Relaxed surfaces of CaLa3O4Se3 (Amm2)

Miller indices refer to the conventional cell with roughly a = 8.2 Å, b = 4.2 Å, c = 13.5 Å. A slab's termination, or an adsorbate's site, needn't be the most stable one. Unless it was free, the lattice is the bulk crystal's, which may come from another functional.

A (013) slab (3 Ca, 9 La, 12 O and 9 Se atoms), relaxed in RPBE with the first 20 atoms held:
33
Lattice="8.2839 0 0 0 9.4099 0 0 0 23.4871" pbc="T T F"
O 2.166 9.205 6.658
O 6.118 9.205 6.658
Se 1.399 5.258 7.234
Se 6.885 5.258 7.234
La 4.142 8.317 7.313
Ca 0 8.479 7.326
La 2.087 2.022 7.405
La 6.197 2.022 7.405
Se 4.142 4.945 7.471
O 0 1.323 8.003
O 4.142 1.124 8.188
O 2.131 2.57 9.689
O 6.153 2.57 9.689
Se 1.384 8.115 10.344
Se 6.9 8.115 10.344
Ca 0 1.834 10.352
La 4.142 1.677 10.493
La 2.079 4.838 10.471
La 6.205 4.838 10.471
Se 4.142 7.785 10.641
O 0 4.15 11.103
O 4.142 3.951 11.329
O 2.115 5.41 12.833
O 6.169 5.41 12.833
Ca 0 4.636 13.357
Se 1.42 1.585 13.48
Se 6.863 1.585 13.48
La 2.084 7.676 13.514
La 6.2 7.676 13.514
La 4.142 4.553 13.585
Se 4.142 1.253 13.814
O 0 7.003 14.123
O 4.142 6.821 14.296

A (013) slab (3 Ca, 9 La, 12 O and 9 Se atoms), relaxed in RPBE with the first 20 atoms held:
33
Lattice="8.2839 0 0 0 9.4099 0 0 0 23.4871" pbc="T T F"
O 4.142 6.807 6.698
O 0 6.99 6.874
Se 4.142 1.248 7.159
La 4.142 4.54 7.412
Se 1.42 1.572 7.487
Se 6.864 1.572 7.487
La 2.084 7.669 7.478
La 6.2 7.669 7.478
Ca 0 4.623 7.635
O 2.119 5.398 8.159
O 6.165 5.398 8.159
O 4.142 3.919 9.689
O 0 4.135 9.883
Se 4.142 7.785 10.346
La 4.142 1.677 10.494
La 2.079 4.838 10.516
La 6.205 4.838 10.516
Ca 0 1.834 10.635
Se 1.384 8.115 10.643
Se 6.9 8.115 10.643
O 2.125 2.553 11.297
O 6.159 2.553 11.297
O 4.142 1.116 12.799
O 0 1.314 12.989
Se 4.142 4.939 13.505
La 2.087 2.014 13.582
La 6.197 2.014 13.582
Se 1.406 5.253 13.748
Se 6.878 5.253 13.748
La 4.142 8.311 13.674
Ca 0 8.476 13.662
O 2.166 9.197 14.331
O 6.117 9.197 14.331

A (013) slab with H added as an adsorbate (3 Ca, 1 H, 9 La, 12 O and 9 Se atoms), relaxed in RPBE with the first 20 atoms held:
34
Lattice="8.2839 0 0 0 9.4099 0 0 0 23.4871" pbc="T T F"
O 4.142 6.807 6.698
O 0 6.99 6.874
Se 4.142 1.248 7.159
La 4.142 4.54 7.412
Se 1.42 1.572 7.487
Se 6.864 1.572 7.487
La 2.084 7.669 7.478
La 6.2 7.669 7.478
Ca 0 4.623 7.635
O 2.119 5.398 8.159
O 6.165 5.398 8.159
O 4.142 3.919 9.689
O 0 4.135 9.883
Se 4.142 7.785 10.346
La 4.142 1.677 10.494
La 2.079 4.838 10.516
La 6.205 4.838 10.516
Ca 0 1.834 10.635
Se 1.384 8.115 10.643
Se 6.9 8.115 10.643
O 2.13 2.529 11.344
O 6.158 2.534 11.317
O 4.178 1.104 12.883
O 8.239 1.252 13.008
Ca 0.056 8.332 13.448
La 6.229 2.145 13.54
La 3.925 8.161 13.459
La 2.046 2.001 13.571
Se 7.835 5.047 13.572
Se 5.067 5.084 13.645
Se 2.315 5.221 13.741
O 2.097 9.072 14.224
O 6.162 8.978 14.531
H 6.224 8.736 15.469

A (013) slab (3 Ca, 9 La, 12 O and 9 Se atoms), relaxed in RPBE with the first 20 atoms held:
33
Lattice="8.2839 0 0 0 9.4099 0 0 0 23.4871" pbc="T T F"
O 4.142 6.807 6.698
O 0 6.99 6.874
Se 4.142 1.248 7.159
La 4.142 4.54 7.412
Se 1.42 1.572 7.487
Se 6.864 1.572 7.487
La 2.084 7.669 7.478
La 6.2 7.669 7.478
Ca 0 4.623 7.635
O 2.119 5.398 8.159
O 6.165 5.398 8.159
O 4.142 3.919 9.689
O 0 4.135 9.883
Se 4.142 7.785 10.346
La 4.142 1.677 10.494
La 2.079 4.838 10.516
La 6.205 4.838 10.516
Ca 0 1.834 10.635
Se 1.384 8.115 10.643
Se 6.9 8.115 10.643
O 2.123 2.598 11.332
O 6.154 2.558 11.307
O 4.145 1.107 12.796
O 8.278 1.29 12.976
La 2.085 1.947 13.603
La 6.204 1.98 13.583
Se 4.27 4.902 13.557
Se 7.607 5.184 13.606
La 4.145 8.277 13.601
Ca 8.263 8.446 13.578
O 2.16 9.136 14.284
O 6.117 9.151 14.29
Se 1.761 5.087 14.399

A (013) slab with OH added as an adsorbate (3 Ca, 1 H, 9 La, 13 O and 9 Se atoms), relaxed in RPBE with the first 20 atoms held:
35
Lattice="8.2839 0 0 0 9.4099 0 0 0 23.4871" pbc="T T F"
O 4.142 6.807 6.698
O 0 6.99 6.874
Se 4.142 1.248 7.159
La 4.142 4.54 7.412
Se 1.42 1.572 7.487
Se 6.864 1.572 7.487
La 2.084 7.669 7.478
La 6.2 7.669 7.478
Ca 0 4.623 7.635
O 2.119 5.398 8.159
O 6.165 5.398 8.159
O 4.142 3.919 9.689
O 0 4.135 9.883
Se 4.142 7.785 10.346
La 4.142 1.677 10.494
La 2.079 4.838 10.516
La 6.205 4.838 10.516
Ca 0 1.834 10.635
Se 1.384 8.115 10.643
Se 6.9 8.115 10.643
O 2.143 2.6 11.285
O 6.141 2.6 11.285
O 4.141 1.055 12.719
O 8.283 1.419 13.065
Se 4.138 5.251 13.289
La 2.172 2.03 13.689
La 6.11 2.03 13.69
Se 1.376 5.463 13.678
Se 6.896 5.465 13.679
Ca 8.282 8.611 13.686
La 4.141 8.382 13.776
O 2.135 9.213 14.349
O 6.146 9.214 14.35
O 4.141 2.477 15.212
H 4.141 3.073 15.975

A (013) slab with OH added as an adsorbate (3 Ca, 1 H, 9 La, 13 O and 9 Se atoms), relaxed in RPBE with the first 20 atoms held:
35
Lattice="8.2839 0 0 0 9.4099 0 0 0 23.4871" pbc="T T F"
O 2.166 9.205 6.658
O 6.118 9.205 6.658
Se 1.399 5.258 7.234
Se 6.885 5.258 7.234
La 4.142 8.317 7.313
Ca 0 8.479 7.326
La 2.087 2.022 7.405
La 6.197 2.022 7.405
Se 4.142 4.945 7.471
O 0 1.323 8.003
O 4.142 1.124 8.188
O 2.131 2.57 9.689
O 6.153 2.57 9.689
Se 1.384 8.115 10.344
Se 6.9 8.115 10.344
Ca 0 1.834 10.352
La 4.142 1.677 10.493
La 2.079 4.838 10.471
La 6.205 4.838 10.471
Se 4.142 7.785 10.641
O 0.004 4.029 11.177
O 4.148 3.936 11.302
O 6.159 5.56 12.641
O 2.108 5.382 12.857
Se 6.063 1.429 13.255
Ca 8.157 4.765 13.529
La 2.113 7.58 13.462
Se 2.22 1.519 13.601
La 6.195 7.667 13.558
La 4.312 4.568 13.69
O 0.013 7.095 14.105
O 4.155 6.838 14.296
Se 4.261 1.385 14.843
O 6.42 4.432 15.087
H 6.468 4.059 15.98

A (013) slab (3 Ca, 9 La, 12 O and 9 Se atoms), relaxed in RPBE with the first 20 atoms held:
33
Lattice="8.2839 0 0 0 9.4099 0 0 0 23.4871" pbc="T T F"
O 2.166 9.205 6.658
O 6.118 9.205 6.658
Se 1.399 5.258 7.234
Se 6.885 5.258 7.234
La 4.142 8.317 7.313
Ca 0 8.479 7.326
La 2.087 2.022 7.405
La 6.197 2.022 7.405
Se 4.142 4.945 7.471
O 0 1.323 8.003
O 4.142 1.124 8.188
O 2.131 2.57 9.689
O 6.153 2.57 9.689
Se 1.384 8.115 10.344
Se 6.9 8.115 10.344
Ca 0 1.834 10.352
La 4.142 1.677 10.493
La 2.079 4.838 10.471
La 6.205 4.838 10.471
Se 4.142 7.785 10.641
O -0.001 4.065 11.194
O 4.141 3.952 11.347
O 2.102 5.425 12.843
O 6.18 5.426 12.843
Ca 0.001 4.724 13.384
La 2.081 7.684 13.431
La 6.199 7.684 13.427
Se 2.053 1.647 13.593
Se 6.217 1.642 13.598
La 4.141 4.593 13.598
O 0.003 7.051 14.086
O 4.143 6.891 14.243
Se 4.128 1.603 14.923

A (013) slab (4 Ca, 12 La, 16 O and 12 Se atoms), relaxed in r2SCAN with the first 22 atoms held:
44
Lattice="8.1103 0 0 0 9.2355 0 0 0 26.461" pbc="T T F"
O 2.084 2.786 10.888
O 6.026 2.786 10.888
Se 1.396 8.28 11.498
Se 6.715 8.28 11.498
Ca 0 2.056 11.559
La 4.055 1.882 11.72
La 2.043 5.036 11.651
La 6.067 5.036 11.651
Se 4.055 7.863 11.882
O 0 4.327 12.302
O 4.055 4.107 12.505
O 2.084 5.609 13.956
O 6.026 5.609 13.956
Se 1.396 1.868 14.566
Se 6.715 1.868 14.566
Ca 0 4.879 14.627
La 2.043 7.859 14.718
La 6.067 7.859 14.718
La 4.055 4.705 14.788
Se 4.055 1.451 14.949
O 0 7.15 15.37
O 4.055 6.93 15.573
O 2.114 0.028 7.901
O 5.996 0.028 7.901
Se 1.363 5.456 8.466
Se 6.747 5.456 8.466
La 2.051 2.231 8.63
La 6.059 2.231 8.63
La 4.055 8.358 8.58
Ca 0 8.546 8.579
Se 4.055 5.082 8.69
O 0 1.537 9.253
O 4.055 1.32 9.445
O 2.075 8.431 17.041
O 6.035 8.431 17.041
Se 1.432 4.704 17.627
Se 6.679 4.704 17.627
Ca 0 7.666 17.579
La 2.053 1.445 17.726
La 6.057 1.445 17.726
La 4.055 7.546 17.819
Se 4.055 4.327 18.114
O 0 0.744 18.326
O 4.055 0.567 18.528

A (001) slab (4 Ca, 12 La, 16 O and 12 Se atoms), relaxed in r2SCAN with the first 14 atoms held:
44
Lattice="8.3379 0 0 4.169 8.1103 0 0 0 29.2324" pbc="T T F"
Ca 0 0 12.442
Ca 4.169 0 12.442
La 4.169 4.055 12.679
La 8.338 4.055 12.679
Se 2.084 1.396 14.616
Se 6.253 1.396 14.616
Se 6.253 6.715 14.616
Se 10.422 6.715 14.616
Se 2.084 4.055 15.183
Se 6.253 4.055 15.183
La 4.169 2.043 17.107
La 8.338 2.043 17.107
La 4.169 6.067 17.107
La 8.338 6.067 17.107
Se 4.169 1.813 7.868
Se 8.338 6.297 7.868
Se 4.169 4.036 8.604
Se 8.338 4.074 8.604
La 2.136 2.091 10.313
La 6.202 2.091 10.313
La 6.305 6.019 10.313
La 10.371 6.019 10.313
O 2.095 0 11.217
O 6.243 0 11.217
O 8.338 2.074 11.384
O 4.169 6.036 11.384
O 4.169 2.079 11.507
O 8.338 6.032 11.507
O 2.084 4.055 11.641
O 6.253 4.055 11.641
O 4.169 0 17.982
O 0 0 18.243
O 2.074 2.114 18.311
O 6.264 2.114 18.311
O 6.243 5.996 18.311
O 10.433 5.996 18.311
O 8.338 4.029 18.522
O 4.169 4.081 18.522
Ca 2.216 0 19.203
Ca 6.122 0 19.203
La 2.084 4.055 19.477
La 6.253 4.055 19.477
Se 4.169 1.211 21.272
Se 8.338 6.899 21.272

A (102) slab (4 Ca, 12 La, 16 O and 12 Se atoms), relaxed in r2SCAN with the first 18 atoms held:
44
Lattice="8.3379 0 0 2.0845 10.5814 0 0 0 26.0582" pbc="T T F"
O 2.084 1.763 11.364
O 6.253 1.763 11.364
Se 2.084 7.382 11.755
Se 6.253 7.382 11.755
La 4.169 10.16 11.938
La 8.338 10.16 11.938
Ca 4.169 2.514 12.259
Ca 8.338 2.514 12.259
O 4.169 0.279 12.837
O 8.338 0.279 12.837
Se 2.084 4.98 13.029
Se 6.253 4.98 13.029
O 4.169 9.429 14.198
O 8.338 9.429 14.198
La 4.169 7.076 14.523
La 8.338 7.076 14.523
Se 2.084 2.84 14.822
Se 6.253 2.84 14.822
Se 8.338 0.497 8.425
O 6.261 5.139 9.065
O 2.078 5.166 9.073
La 2.014 2.828 9.397
La 6.322 2.808 9.393
Se 2.115 8.893 9.488
Se 6.279 8.779 9.739
La 8.326 5.895 9.849
La 4.184 5.787 9.875
O 4.169 3.455 10.059
O 8.335 3.6 10.194
La 2.063 10.159 15.072
La 6.277 10.157 15.07
O 2.11 7.801 15.363
O 6.229 7.791 15.361
O 8.341 6.01 16.57
O 4.165 6.109 16.666
Se 2.095 1.294 16.782
Se 6.247 1.115 17.215
La 8.358 3.801 17.255
La 4.146 3.863 17.265
Ca 2.036 6.689 17.345
Ca 6.298 6.653 17.335
Se 8.339 9.355 17.72
O 2.072 4.548 18.007
O 6.261 4.493 17.97

A (101) slab (3 Ca, 9 La, 12 O and 9 Se atoms), relaxed in r2SCAN with the first 11 atoms held:
33
Lattice="4.169 0 0 0 15.8281 0 0 0 25.1791" pbc="T T F"
Se 2.084 12.824 11.302
O 0 0.677 11.874
O 2.084 8.848 12.027
Se 0 4.262 12.388
Ca 2.084 1.68 12.472
La 0 9.798 12.594
La 2.084 6.733 13.108
La 0 14.632 13.135
O 0 7.732 13.657
O 2.084 15.589 13.753
Se 2.084 11.948 13.877
Se 0 6.906 7.951
O 2.084 10.884 8.475
O 0 3.124 8.613
Ca 0 11.723 8.96
La 2.084 4.015 9.171
Se 2.084 14.278 9.347
La 2.084 9.004 9.53
La 0 1.002 9.65
O 2.084 1.957 10.167
Se 0 6.233 10.247
O 0 9.888 10.289
Se 0 2.917 14.836
O 2.084 6.482 15.413
O 0 14.675 15.52
Se 2.084 10.264 15.713
Ca 0 7.361 15.891
La 2.084 15.729 16.071
La 0 12.684 16.562
La 2.084 4.665 16.832
O 2.084 13.561 17.133
Se 0 2 17.278
O 0 5.582 17.279
